Relaxed structures: amorphous As35Sb25S24Se16

A learned potential made each cell by melting and quenching, and DFT then relaxed it at 0 K.

A cell of the glass, with its volume free (35 As, 24 S, 25 Sb and 16 Se atoms), relaxed in r2SCAN+rVV10:
100
Lattice="14.269 0 0 0 14.269 0 0 0 14.269" pbc="T T T"
As 5.628 7.776 0.033
As 3.444 8.954 0.046
As 2.911 11.372 0.079
Sb 12.805 6.274 0.288
S 12.051 3.927 0.418
Se 11.145 9.82 0.415
S 13.249 12.93 0.457
Se 4.561 5.756 0.662
As 14.184 9.405 0.922
Sb 10.91 12.302 1.057
S 7.892 0.561 1.214
Sb 6.528 2.608 1.518
Se 4.09 0.025 1.688
As 0.203 11.731 1.914
As 2.042 8.599 2.002
Se 0.875 2.579 2.187
Se 8.689 3.877 2.297
Sb 1.705 5.926 2.273
Sb 6.458 13.246 2.493
S 11.384 1.228 2.617
Sb 6.52 8.181 2.587
Sb 12.734 3.365 2.725
S 13.562 6.368 2.725
S 5.171 10.222 2.916
As 9.467 1.943 3.554
As 12.854 11.746 3.779
S 10.5 8.981 3.889
Se 4.891 6.785 4.003
Sb 3.549 0.302 4.171
Se 8.837 12.179 4.212
Sb 10.666 6.594 4.379
S 2.912 12.152 4.488
Se 6.128 0.474 4.608
As 13.947 13.823 4.628
Sb 3.768 9.143 4.671
Sb 8.395 9.707 4.941
As 0.072 10.384 5.238
S 10.351 3.294 5.255
Se 1.738 6.14 5.451
Sb 3.065 3.806 5.729
S 8.723 6.543 5.914
Sb 13.697 4.997 5.987
As 1.256 12.433 6.028
S 1.213 2.348 6.118
Sb 8.155 4.128 6.082
S 12.391 7.073 6.096
As 12.018 13.891 6.184
S 5.338 9.696 6.49
As 12.554 10.251 6.926
Sb 8.854 12.619 6.911
S 9.184 10.211 7.227
Sb 12.176 2.037 7.371
Se 6.29 12.824 7.446
As 1.933 9.261 7.681
Sb 5.563 7.655 7.83
S 3.597 3.985 8.111
As 9.669 1.533 8.152
Sb 13.005 12.562 8.309
S 13.951 4.698 8.436
As 13.881 8.69 8.399
As 8.718 3.736 8.721
As 10.632 5.259 8.749
Sb 1.748 2.544 8.932
As 3.124 7.543 8.978
As 5.642 11.498 9.339
As 7.075 9.364 9.379
Sb 3.705 0.291 9.481
As 10.594 12.678 9.515
Se 9.291 7.042 9.598
As 1.818 10.924 9.601
Se 5.787 1.829 9.732
Se 12.987 1.276 9.789
Sb 0.477 6.274 10.16
As 10.662 0.77 10.322
S 14.107 9.95 10.294
As 3.493 9.434 10.687
As 11.67 4.342 10.827
As 7.317 12.407 10.902
Se 1.837 4.199 11.148
S 10.255 9.79 11.072
As 7.11 0.623 11.279
S 12.573 6.347 11.505
S 6.615 8.748 11.475
Sb 8.062 6.055 11.683
As 11.393 11.668 11.658
As 3.211 0.017 12.091
Se 9.727 4.017 12.121
As 3.82 11.856 12.124
As 1.978 8.434 12.376
Sb 4.685 4.347 12.705
As 6.088 12.115 13.046
Se 9.902 13.031 13.036
As 5.463 0.303 13.112
Sb 8.921 9.58 13.117
As 0.854 10.499 13.166
S 6.814 3.325 13.437
S 9.225 7.176 13.563
Sb 0.893 3.096 13.805
S 0.962 5.647 14.04
S 3.341 2.803 14.096

A cell of the glass, with its volume free (35 As, 24 S, 25 Sb and 16 Se atoms), relaxed in r2SCAN+rVV10:
100
Lattice="13.9306 0 0 0 13.9306 0 0 0 13.9306" pbc="T T T"
Sb 7.039 11.541 0.033
S 1.26 7.301 0.311
Sb 8.948 8.033 0.317
S 9.254 10.503 0.447
As 0.3 2.981 0.554
As 9.505 2.802 0.651
As 8.466 5.067 0.656
Se 4.009 9.969 0.726
As 12.458 4.649 1.209
S 12.261 10.654 1.597
As 7.564 2.042 2.106
S 7.016 7.892 2.069
Se 0.63 13.062 2.071
As 3.666 2.823 2.306
S 10.997 3.369 2.323
Sb 0.737 10.437 2.271
As 6.79 4.378 2.466
Se 10.508 7.703 2.508
Sb 3.642 5.54 2.603
As 6.414 12.128 2.623
As 9.885 13.499 2.701
As 1.185 2.69 2.811
Sb 13.36 6.696 2.954
Sb 5.209 9.72 3.087
Sb 2.929 13.637 3.212
As 8.588 11.566 3.587
As 1.31 4.98 3.715
As 11.64 10.671 3.767
As 9.158 1.609 3.945
S 3.127 11.248 3.942
Sb 8.51 7.557 4.067
As 11.815 13.139 4.167
Se 8.143 4.937 4.373
As 4.659 2.718 4.6
Se 13.79 10.091 4.731
Se 2.549 7.961 4.891
S 12.145 6.191 5.023
Sb 4.783 6.765 5.03
As 5.27 0.354 5.068
As 1.571 0.482 5.426
S 12.947 2.799 5.485
As 7.635 0.65 5.647
S 6.406 9.311 5.922
As 2.623 2.696 6
As 8.367 12.259 5.969
Sb 0.012 4.931 6.271
Se 10.657 13.087 6.301
Sb 2.801 10.662 6.37
As 5.457 11.114 6.711
S 4.101 5.519 7.016
Sb 6.019 3.773 7.139
Sb 10.361 9.752 7.147
Se 9.653 3.132 7.26
As 2.547 13.214 7.289
As 4.837 0.182 7.491
Sb 12.096 2.199 7.724
Se 12.235 8.031 7.69
As 7.991 1.546 7.918
As 3.911 2.347 8.107
Sb 9.347 6.101 8.079
S 13.419 12.025 8.339
S 12.683 4.41 8.558
S 8.674 8.586 8.687
S 1.411 7.061 8.844
S 5.271 10.757 8.978
S 7.058 5.305 9.067
As 11.451 11.269 9.171
Sb 3.745 7.588 9.485
Sb 1.795 4.725 9.641
As 12.382 9.052 9.869
As 6.301 12.557 9.913
Sb 1.119 11.006 10.001
S 10.284 5.961 10.329
S 10.128 0.726 10.562
Se 13.733 1.255 10.643
S 2.491 13.077 10.607
S 3.942 5.503 10.738
Se 8.156 11.218 10.734
S 6.201 2.043 10.827
Sb 7.992 3.779 10.886
Sb 9.964 8.364 10.91
S 3.036 8.903 11.519
As 0.144 4.942 11.728
As 11.691 1.835 11.826
Sb 4.382 11.967 11.854
Se 2.721 2.514 12.038
Sb 10.046 12.631 12.008
As 0.245 7.398 12.2
Se 6.775 7.495 12.223
Se 13.698 11.224 12.194
Sb 0.514 13.745 12.721
As 6.672 5.19 12.829
Sb 5.123 2.298 13.024
As 11.245 5.259 13.116
S 11.976 7.388 13.14
As 1.933 4.451 13.351
S 12.016 0.364 13.523
Sb 3.757 7.625 13.519
Se 8.209 13.796 13.461
Se 4.557 13.756 13.735

A cell of the glass, with its volume free (35 As, 24 S, 25 Sb and 16 Se atoms), relaxed in r2SCAN+rVV10:
100
Lattice="14.1283 0 0 0 14.1283 0 0 0 14.1283" pbc="T T T"
As 9.529 6.194 0.031
S 3.605 4.127 0.234
Sb 6.901 7.035 0.252
Se 3.66 7.637 0.539
Sb 4.423 10.082 0.881
Se 0.599 11.502 0.941
As 7.08 9.535 1.317
Se 7.52 0.822 1.585
Sb 10.336 9.196 1.702
S 11.246 11.508 1.705
Sb 13.69 0.805 1.94
S 12.793 3.109 2.045
As 5.221 1.395 2.07
S 1.826 1.897 2.116
As 12.777 8.194 2.066
Se 10.003 5.509 2.304
S 6.554 5.796 2.317
Sb 10.402 2.935 2.507
As 7.26 12.697 2.457
As 13.253 10.61 2.658
Sb 4.344 6.654 2.989
Se 0.917 5.854 3.169
S 1.539 9.203 3.303
As 5.083 13.443 3.452
S 5.23 8.883 3.687
As 10.153 14.075 4.127
S 10.275 9.198 4.177
Sb 0.605 3.747 4.67
Sb 2.808 10.8 4.675
As 12.222 12.764 4.671
S 1.605 13.036 4.727
As 8.102 12.859 4.802
Sb 11.757 7.293 4.883
S 10.705 3.523 4.954
As 6.478 0.637 5.088
Sb 0.579 7.58 5.102
Sb 7.838 4.293 5.372
Sb 6.863 8.13 5.491
Se 5.597 5.845 5.722
As 13.17 0.608 5.777
S 2.615 3.863 6.163
Sb 10.673 1.423 6.289
S 13.503 5.196 6.285
S 8.955 6.288 6.291
As 11.654 11.134 6.44
As 0.989 10.572 6.637
As 3.555 7.826 7.049
As 1.925 12.888 6.99
S 11.636 7.938 7.313
As 5.669 14.017 7.3
As 5.349 9.513 7.386
As 9.83 12.331 7.577
S 7.696 3.366 7.658
S 8.438 10.54 7.678
Sb 1.244 4.86 7.992
As 13.952 13.927 7.958
Sb 10.611 5.842 8.134
As 1.675 8.875 8.256
Sb 7.896 0.939 8.367
As 13.067 11.698 8.362
Sb 4.51 2.061 8.529
S 13.975 2.888 8.512
Se 3.829 6.406 8.959
Sb 6.567 6.039 9.362
As 6.185 8.725 9.568
As 2.87 10.422 9.718
Se 2.857 0.543 9.846
As 11.042 12.212 9.787
Se 9.27 6.922 10.049
Sb 8.502 10.073 10.098
Se 11.451 0.428 10.166
As 13.634 6.655 10.158
Se 6.373 1.672 10.36
S 7.322 12.274 10.401
As 13.232 9.098 10.521
Sb 0.817 2.034 10.603
S 2.378 3.972 10.743
As 4.186 8.841 11.11
Se 11.901 3.674 11.155
S 0.438 12.283 11.401
As 1.182 10.173 11.52
As 9.544 1.018 11.637
S 5.664 5.761 11.665
Sb 1.623 6.124 11.794
As 12.083 5.953 12.022
Sb 5.148 3.438 12.42
Se 4.472 10.849 12.503
As 8.728 4.364 12.634
S 12.36 9.069 12.631
Sb 7.226 12.455 12.842
As 10.638 2.789 13.032
Se 8.18 10.077 13.303
Sb 12.916 12.28 13.335
Se 9.68 13.435 13.275
As 13.918 5.499 13.631
S 13.381 0.627 13.667
S 7.182 3.281 13.851
Sb 0.124 8.186 14.048
Se 4.309 0.633 14.073
As 2.422 2.205 14.087

A cell of the glass, with its volume free (35 As, 24 S, 25 Sb and 16 Se atoms), relaxed in r2SCAN+rVV10:
100
Lattice="14.0491 0 0 0 14.0491 0 0 0 14.0491" pbc="T T T"
S 12.729 8.429 0.007
As 7.642 10.636 0.025
Sb 12.336 6.012 0.078
As 9.577 13.634 0.061
Se 11.974 2.24 0.195
Sb 0.702 3.116 0.171
Sb 2.402 10.972 0.671
As 7.369 12.927 1.007
As 5.674 1.874 1.155
As 8.601 5.799 1.164
Sb 3.108 6.087 1.205
Se 5.391 7.397 1.187
S 0.219 5.285 1.349
Se 0.042 11.857 1.379
S 7.907 2.09 1.625
S 10.665 10.851 1.554
As 8.906 9.395 1.765
As 10.81 5.228 2.179
Sb 13.249 9.468 2.204
As 5.296 4.088 2.295
S 1.631 8.743 2.305
Se 4.294 11.205 2.579
As 7.737 4.067 2.802
As 2.826 0.143 2.876
As 5.183 0.724 3.361
Se 2.114 2.432 3.352
As 7.963 12.808 3.406
Sb 10.558 13.543 3.532
Se 10.882 7.151 3.672
As 7.983 10.408 3.838
S 7.1 6.914 3.966
As 4.363 2.897 4.279
S 10.192 1.666 4.603
As 3.67 10.894 4.84
S 3.646 7 4.864
Sb 1.812 8.839 4.9
As 10.274 10.198 4.9
Se 0.669 5.22 5.025
As 2.506 13.05 5.129
S 13.712 10.653 5.301
Sb 13.767 13.052 5.379
Sb 8.999 6.426 5.478
Se 7.122 3.212 5.702
As 13.405 3.311 5.715
Sb 5.671 7.975 5.704
S 10.464 12.306 5.751
Sb 13.088 6.897 6.14
Sb 8.469 1.04 6.297
As 11.524 4.727 6.571
As 9.043 8.901 6.66
As 4.171 13.907 6.758
Sb 5.148 4.142 7.198
Se 2.901 1.828 7.308
S 6.382 6.395 7.521
Se 2.178 8.768 7.773
S 13.504 13.209 7.803
Sb 12.563 10.892 8.027
Sb 7.826 11.583 8.121
Se 9.861 2.1 8.233
As 14.005 2.949 8.157
Se 10.595 8.214 8.39
S 5.561 10.562 8.354
As 1.767 4.616 8.492
As 3.012 12.633 8.55
As 13.998 6.236 8.661
S 7.035 13.766 8.807
As 12.234 4.534 8.959
As 0.797 10.069 9.214
As 1.9 0.678 9.318
S 5.916 3.048 9.267
Sb 9.909 13.919 9.58
Se 8.696 5.247 9.835
Sb 4.19 8.344 9.91
Sb 8.372 8.445 9.976
Sb 5.072 12.21 10.212
S 8.426 10.884 10.427
S 12.215 0.802 10.461
S 11.974 11.115 10.546
Sb 6.165 5.142 10.572
Sb 13.909 8.008 10.655
As 3.532 1.386 11.053
Sb 2.731 4.01 11.123
Se 3.371 10.379 11.229
S 2.169 7.095 11.326
Se 1.075 12.732 11.393
As 10.003 5.878 11.725
S 0.374 3.737 11.834
Sb 10.965 2.574 11.938
S 5.734 7.876 11.867
Sb 8.584 0.879 11.974
Sb 12.629 12.923 12.013
S 9.46 8.056 12.117
As 1.983 0.481 12.768
S 6.595 4.265 12.831
As 8.797 4.323 13.267
As 2.265 8.015 13.443
As 9.985 11.296 13.411
As 4.654 8.948 13.551
S 3.227 3.988 13.855
Se 3.665 13.254 13.853

A cell of the glass, with its volume free (35 As, 24 S, 25 Sb and 16 Se atoms), relaxed in r2SCAN+rVV10:
100
Lattice="13.9935 0 0 0 13.9935 0 0 0 13.9935" pbc="T T T"
Sb 10.951 10.44 0.163
S 12.921 8.054 0.473
Sb 6.936 8.165 0.56
Sb 11.038 1.609 0.707
S 2.335 13.554 0.846
S 11.981 3.936 1.172
S 3.536 7.155 1.199
As 0.23 3.844 1.425
Se 7.978 10.453 1.367
As 6.203 4.232 1.525
As 0.11 13.787 1.539
Sb 5.717 1.653 2.106
Sb 3.644 4.852 2.062
Se 1.533 10.383 2.572
Se 11.842 10.874 2.592
Se 8.259 1.73 2.698
As 1.08 1.829 2.664
As 8.711 5.851 2.808
Sb 13.436 8.827 2.758
Sb 3.732 9.035 2.847
Se 11.452 0.52 2.974
As 6.912 7.443 3.183
As 9.233 8.211 3.409
Se 0.471 5.172 3.504
Sb 11.926 5.822 3.537
Sb 8.947 13.399 3.692
Se 6.218 13.06 4.167
S 4.747 2.335 4.299
As 13.928 13.347 4.617
As 13.649 1.844 4.652
Se 10.972 3.886 4.901
S 3.297 7.651 4.884
Sb 3.96 4.659 5.022
As 6.273 10.811 4.997
As 8.899 5.042 5.188
Sb 2.52 13.788 5.436
S 11.824 7.298 5.635
S 8.435 10.543 5.665
As 9.597 7.446 5.773
As 1.167 7.849 5.766
S 6.035 5.77 5.879
As 7.887 2.109 6.111
As 1.632 2.222 6.172
As 9.135 13.979 6.402
As 12.497 12.784 6.536
Sb 5.551 0.961 6.827
S 1.124 5.844 6.815
As 11.381 1.032 6.879
S 5.511 11.317 7.086
S 1.576 9.064 7.631
Se 2.349 12.483 7.632
S 4.54 3.107 7.668
Sb 4.568 8.621 8.034
Sb 7.758 10.569 8.068
As 0.384 1.785 8.214
Sb 6.239 4.798 8.192
Se 10.959 10.05 8.235
Se 8.291 3.095 8.26
As 0.216 13.243 8.262
S 12.059 4.457 8.476
Sb 10.198 6.095 8.539
S 7.099 8.26 8.503
Sb 1.35 6.948 9.057
S 5.927 0.182 9.243
Se 11.25 0.751 9.31
As 11.924 8.035 9.261
S 3.828 6.584 9.352
As 2.397 1.898 9.624
S 0.072 11.805 9.984
Se 4.146 10.215 10.077
As 1.498 4.105 10.184
Sb 8.074 13.505 10.18
Sb 11.276 3.207 10.392
As 10.403 10.902 10.456
As 8.529 5.79 10.732
Sb 6.042 2.614 11.34
As 12.28 12.44 11.319
As 3.583 13.403 11.364
As 11.08 8.734 11.473
As 1.461 0.737 11.561
As 8.691 8.077 11.638
S 6.939 11.873 11.713
As 13.645 3.63 11.79
S 13.041 5.817 11.876
S 1.575 8.476 11.937
Se 8.319 1.446 11.98
Se 3.045 4.487 11.98
Sb 4.074 8.462 11.986
As 4.842 0.853 12.953
As 8.857 4.793 13.041
S 13.075 11.164 12.992
As 6.361 4.719 13.098
Sb 2.316 11.783 13.078
Sb 2.609 2.232 13.473
Sb 0.791 6.678 13.483
S 10.111 12.753 13.57
S 13.179 0.861 13.725
Se 4.393 10.383 13.82
As 9.296 7.104 13.883
Sb 7.642 12.676 13.909

A cell of the glass, with its volume free (35 As, 24 S, 25 Sb and 16 Se atoms), relaxed in r2SCAN+rVV10:
100
Lattice="14.1911 0 0 0 14.1911 0 0 0 14.1911" pbc="T T T"
As 12.01 3.3 0.176
Se 8.815 4.981 0.299
As 7.279 8.186 0.355
Sb 11.03 13.809 0.444
Se 3.849 6.842 0.555
S 6.804 0.9 0.845
As 4.93 9.006 0.758
Sb 0.757 12.765 0.872
S 13.701 4.271 1.315
As 11.155 9.283 1.261
As 13.229 7.952 1.373
Se 5.793 11.841 1.482
S 9.261 12.508 1.5
As 1.905 10.409 1.556
Sb 4.664 14.134 1.698
Sb 5.491 5.203 1.785
As 10.651 1.979 1.89
Se 3.594 3.493 2.304
As 7.955 9.52 2.285
As 1.38 6.263 2.456
Sb 9.402 4.332 2.705
As 13.093 5.9 2.819
S 9.854 8.256 2.824
Se 13.209 12.722 2.823
As 0.093 9.526 3.014
As 5.591 9.014 3.2
S 7.357 3.185 3.521
As 1.983 8.186 3.808
Sb 7.76 0.674 3.862
S 1.92 0.349 4.12
Sb 12.131 1.52 4.14
As 2.569 4.808 4.054
As 5.259 6.731 4.051
Se 5.201 0.442 4.199
S 0.789 3.49 4.417
As 7.652 6.465 4.382
Se 10.868 13.468 4.836
S 2.075 11.153 4.85
Sb 0.395 12.913 5.091
S 7.891 11.92 5.156
Se 10.962 3.451 5.468
Sb 5.524 11.691 5.835
Sb 1.944 1.952 5.992
As 1.325 7.489 6.093
Sb 7.588 4.482 6.174
Se 13.133 7.646 6.159
Sb 12.948 10.263 6.176
S 7.86 1.113 6.335
S 5.16 4.059 6.343
Sb 8.049 8.343 6.339
Sb 9.154 13.299 6.838
As 13.62 1.487 6.857
Sb 13.135 4.145 6.865
Se 5.666 9.224 6.861
Sb 2.222 9.904 7.108
S 10.743 10.442 7.187
As 4.847 0.809 7.872
Sb 4.614 5.845 7.976
Se 7.75 6.455 8.078
As 2.663 13.873 8.136
S 0.139 10.584 8.187
As 5.903 12.815 8.311
S 2.262 4.892 8.513
S 10.37 1.417 8.852
As 13.561 0.625 9.146
Sb 8.345 2.815 9.229
S 12.371 4.302 9.176
S 8.294 10.391 9.365
As 1.223 6.682 9.47
As 3.818 12.147 9.512
As 1.656 1.392 9.647
Se 3.055 8.262 9.575
Sb 10.727 10.339 9.649
S 5.612 4.541 9.816
S 10.868 7.915 10.03
As 11.98 2.314 10.179
As 4.999 1.509 10.288
S 7.222 1.05 10.603
Sb 7.518 8.542 10.816
Se 9.192 4.281 11.183
S 5.623 10.165 11.223
As 1.928 3.911 11.48
As 4.325 13.646 11.479
As 1.937 0.097 11.737
Sb 4.358 5.196 11.837
As 12.199 8.239 11.871
As 3.867 8.97 11.916
As 1.127 6.214 12.015
Se 12.916 5.966 12.202
S 2.639 10.803 12.227
S 9.73 0.199 12.736
As 8.636 9.615 12.981
Sb 8.065 2.867 13.06
Se 5.335 3.265 13.24
Se 13.46 1.633 13.301
Sb 0.801 9.591 13.444
As 10.353 7.896 13.53
S 13.472 11.545 13.471
Sb 1.865 2.174 13.571
Sb 7.603 12.97 13.918
